Relaxed surfaces of GeMg2Se4 (I-4)

Miller indices refer to the conventional cell with roughly a = 5.6 Å, c = 11.1 Å. A slab's termination, or an adsorbate's site, needn't be the most stable one. Unless it was free, the lattice is the bulk crystal's, which may come from another functional.

A (001) slab (6 Ge, 12 Mg and 24 Se atoms), relaxed in r2SCAN+rVV10 with the first 24 atoms held:
42
Lattice="7.8918 0 0 0 7.8918 0 0 0 30.9932" pbc="T T F"
Se 2.109 0.2 11.4
Se 1.837 3.746 11.4
Se 6.055 4.146 11.4
Se 5.783 7.691 11.4
Mg 5.919 1.973 12.718
Mg 1.973 5.919 12.718
Se 0.2 1.837 14.036
Se 3.746 2.109 14.036
Se 4.146 5.783 14.036
Se 7.691 6.055 14.036
Ge 0 0 15.497
Mg 3.946 0 15.497
Mg 0 3.946 15.497
Ge 3.946 3.946 15.497
Se 6.055 0.2 16.958
Se 5.783 3.746 16.958
Se 2.109 4.146 16.958
Se 1.837 7.691 16.958
Mg 1.973 1.973 18.275
Mg 5.919 5.919 18.275
Se 4.146 1.837 19.593
Se 7.691 2.109 19.593
Se 0.2 5.783 19.593
Se 3.746 6.055 19.593
Mg 5.919 5.919 7.926
Se 3.997 1.647 8.311
Se 7.84 2.299 8.311
Se 3.615 5.876 8.52
Se 0.331 5.961 8.52
Ge 3.921 0.008 9.907
Mg 0 0.298 9.908
Mg 3.946 3.648 9.908
Ge 0.025 3.937 9.907
Mg 0.298 0 21.085
Mg 3.647 3.946 21.085
Ge 0.008 3.971 21.086
Ge 3.938 7.867 21.086
Se 5.876 4.277 22.473
Se 5.961 7.561 22.473
Se 2.299 0.051 22.683
Se 1.647 3.895 22.683
Mg 5.919 1.973 23.067

A (001) slab (8 Ge, 16 Mg and 32 Se atoms), relaxed in r2SCAN+rVV10 with the first 18 atoms held:
56
Lattice="7.8918 0 0 0 7.8918 0 0 0 36.551" pbc="T T F"
Ge 0 0 15.497
Mg 3.946 0 15.497
Mg 0 3.946 15.497
Ge 3.946 3.946 15.497
Se 6.055 0.2 16.958
Se 5.783 3.746 16.958
Se 2.109 4.146 16.958
Se 1.837 7.691 16.958
Mg 1.973 1.973 18.275
Mg 5.919 5.919 18.275
Se 4.146 1.837 19.593
Se 7.691 2.109 19.593
Se 0.2 5.783 19.593
Se 3.746 6.055 19.593
Mg 0 0 21.054
Ge 3.946 0 21.054
Ge 0 3.946 21.054
Mg 3.946 3.946 21.054
Se 3.891 1.744 8.081
Se 0.055 2.202 8.081
Se 0.212 5.862 8.32
Se 3.733 5.976 8.32
Mg 5.919 5.919 9.418
Ge 3.79 0.094 9.632
Ge 0.156 3.852 9.632
Mg 0.205 0.252 9.658
Mg 3.741 3.693 9.658
Se 6.025 4 11.089
Se 5.813 7.838 11.089
Se 2.144 0.23 11.333
Se 1.802 3.716 11.333
Mg 1.973 5.919 12.602
Mg 5.919 1.973 12.662
Se 0.188 1.841 14.011
Se 3.758 2.105 14.011
Se 4.125 5.783 14.011
Se 7.713 6.054 14.011
Se 2.108 0.179 22.54
Se 1.838 3.767 22.54
Se 6.051 4.134 22.54
Se 5.787 7.703 22.54
Mg 5.919 1.973 23.889
Mg 1.973 5.919 23.949
Se 4.176 5.747 25.218
Se 7.662 6.09 25.218
Se 0.054 1.867 25.462
Se 3.892 2.079 25.462
Ge 4.04 4.102 26.919
Mg 7.639 4.151 26.893
Mg 4.198 7.687 26.893
Ge 7.798 7.736 26.919
Mg 1.973 1.973 27.133
Se 2.03 4.158 28.231
Se 1.916 7.679 28.231
Se 5.69 4.001 28.47
Se 6.148 7.837 28.47
